Relaxed crystal structures

FeRuP8 (P-1), relaxed in r2SCAN:
{"group": "P-1", "cell": {"a": 5.179, "b": 5.111, "c": 6.172, "alpha": 93.31, "beta": 71.33, "gamma": 89.93}, "sites": [["Fe", "1a", 0, 0, 0], ["Ru", "1g", 0, 0.5, 0.5], ["P", "2i", 0.2138, 0.3297, 0.1282], ["P", "2i", 0.219, 0.1617, 0.6442], ["P", "2i", 0.3288, 0.7441, 0.0275], ["P", "2i", 0.3403, 0.8005, 0.3965]]}

FeRuP8 (P-1), relaxed in r2SCAN:
{"group": "P-1", "cell": {"a": 4.657, "b": 4.647, "c": 6.983, "alpha": 89.91, "beta": 99.49, "gamma": 90.16}, "sites": [["Fe", "1a", 0, 0, 0], ["Ru", "1g", 0, 0.5, 0.5], ["P", "2i", 0.2075, 0.3021, 0.2411], ["P", "2i", 0.2112, 0.1861, 0.7556], ["P", "2i", 0.3745, 0.6535, 0.0849], ["P", "2i", 0.3815, 0.8486, 0.591]]}

FeRu3Si6 (Pbcn), relaxed in r2SCAN:
{"group": "Pbcn", "cell": {"a": 10.937, "b": 8.81, "c": 5.489}, "sites": [["Ru", "8d", 0.2473, 0.1878, 0.2366], ["Fe", "4c", 0, 0.5765, 0.25], ["Ru", "4c", 0, 0.0429, 0.25], ["Si", "8d", 0.429, 0.2876, 0.4399], ["Si", "8d", 0.3201, 0.437, 0.0876], ["Si", "8d", 0.1273, 0.4016, 0.3994]]}

FeNiGe2P6 (C2), relaxed in r2SCAN:
{"group": "C2", "cell": {"a": 5.183, "b": 10.523, "c": 6.239, "beta": 112.82}, "sites": [["Fe", "2a", 0, 0.915, 0], ["Ni", "2b", 0, 0.0648, 0.5], ["P", "4c", 0.2597, 0.0676, 0.9192], ["P", "4c", 0.2665, 0.9238, 0.4109], ["P", "4c", 0.2725, 0.7634, 0.9408], ["Ge", "4c", 0.2566, 0.2237, 0.4336]]}
